Relaxed surfaces of MgTi3N (Pm-3m)

Miller indices refer to the conventional cell with roughly a = 4.2 Å. A slab's termination, or an adsorbate's site, needn't be the most stable one. Unless it was free, the lattice is the bulk crystal's, which may come from another functional.

A (100) slab (2 Mg, 2 N and 6 Ti atoms), relaxed in r2SCAN with the first 5 atoms held:
10
Lattice="4.1785 0 0 0 4.1785 0 0 0 20.9677" pbc="T T F"
Mg 0 0 6.033
Ti 2.089 2.089 6.222
Ti 2.089 0 8.189
Ti 0 2.089 8.189
N 2.089 2.089 8.189
Mg 0 0 10.289
Ti 2.089 2.089 10.275
Ti 2.089 0 12.295
Ti 0 2.089 12.295
N 2.089 2.089 12.49

A (100) slab (2 Mg, 2 N and 6 Ti atoms), relaxed in r2SCAN with the first 5 atoms held:
10
Lattice="4.1785 0 0 0 4.1785 0 0 0 20.9677" pbc="T T F"
N 2.089 2.089 5.976
Ti 2.089 0 6.174
Ti 0 2.089 6.174
Mg 0 0 8.189
Ti 2.089 2.089 8.189
N 2.089 2.089 10.205
Ti 2.089 0 10.386
Ti 0 2.089 10.386
Ti 2.089 2.089 12.23
Mg 0 0 12.476

A (100) slab with O added as an adsorbate (4 Mg, 4 N, 1 O and 12 Ti atoms), relaxed in r2SCAN with the first 10 atoms held:
21
Lattice="4.1785 4.1785 0 -4.1785 4.1785 0 0 0 20.9677" pbc="T T F"
Mg 0 0 6.033
Mg 0 4.178 6.033
Ti -2.089 2.089 6.222
Ti 2.089 2.089 6.222
N -2.089 2.089 8.189
Ti 0 2.089 8.189
N 2.089 2.089 8.189
Ti -2.089 4.178 8.189
Ti 2.089 4.178 8.189
Ti 0 6.268 8.189
Mg 0 0 10.255
Ti -2.089 2.089 10.281
Ti 2.089 2.089 10.281
Mg 0 4.179 10.335
Ti 0 1.992 12.364
Ti -2.186 4.18 12.364
Ti 2.186 4.18 12.364
Ti 0 6.366 12.364
N -2.089 2.09 12.484
N 2.089 2.09 12.484
O 0 8.356 12.815

A (100) slab with O added as an adsorbate (4 Mg, 4 N, 1 O and 12 Ti atoms), relaxed in r2SCAN with the first 10 atoms held:
21
Lattice="4.1785 4.1785 0 -4.1785 4.1785 0 0 0 20.9677" pbc="T T F"
N -2.089 2.089 5.976
N 2.089 2.089 5.976
Ti 0 2.089 6.174
Ti -2.089 4.178 6.174
Ti 2.089 4.178 6.174
Ti 0 6.268 6.174
Mg 0 0 8.189
Ti -2.089 2.089 8.189
Ti 2.089 2.089 8.189
Mg 0 4.178 8.189
N -2.089 2.098 10.217
N -2.089 6.259 10.217
Ti 0 2.09 10.323
Ti 0 6.269 10.323
Ti -2.089 4.179 10.374
Ti 2.089 4.179 10.415
Ti 2.089 2.194 12.237
Ti 2.089 6.163 12.237
Mg -4.107 4.178 12.493
Mg -0.072 4.178 12.493
O 2.089 4.178 12.6

A (100) slab with H added as an adsorbate (1 H, 4 Mg, 4 N and 12 Ti atoms), relaxed in r2SCAN with the first 10 atoms held:
21
Lattice="4.1785 4.1785 0 -4.1785 4.1785 0 0 0 20.9677" pbc="T T F"
Mg 0 0 6.033
Mg 0 4.178 6.033
Ti -2.089 2.089 6.222
Ti 2.089 2.089 6.222
N -2.089 2.089 8.189
Ti 0 2.089 8.189
N 2.089 2.089 8.189
Ti -2.089 4.178 8.189
Ti 2.089 4.178 8.189
Ti 0 6.268 8.189
Mg 0.001 0.001 10.252
Ti -2.089 2.089 10.282
Ti 2.09 2.09 10.281
Mg 0 4.178 10.269
Ti 0 2.114 12.273
Ti -2.064 4.178 12.273
Ti 2.064 4.179 12.272
Ti 0 6.242 12.272
N -2.09 2.089 12.501
N 2.089 2.089 12.5
H 4.178 4.178 12.784

A (100) slab with H added as an adsorbate (1 H, 4 Mg, 4 N and 12 Ti atoms), relaxed in r2SCAN with the first 10 atoms held:
21
Lattice="4.1785 4.1785 0 -4.1785 4.1785 0 0 0 20.9677" pbc="T T F"
N -2.089 2.089 5.976
N 2.089 2.089 5.976
Ti 0 2.089 6.174
Ti -2.089 4.178 6.174
Ti 2.089 4.178 6.174
Ti 0 6.268 6.174
Mg 0 0 8.189
Ti -2.089 2.089 8.189
Ti 2.089 2.089 8.189
Mg 0 4.178 8.189
Ti -2.097 4.178 10.224
N 2.098 2.107 10.267
N 2.098 6.25 10.267
Ti 0.004 2.085 10.359
Ti 2.086 4.178 10.36
Ti 0.004 6.272 10.359
Ti -2.132 2.446 12.271
Ti -2.132 5.911 12.271
Mg 0.205 4.178 12.515
Mg 3.938 4.178 12.555
H -2.48 4.178 13.309
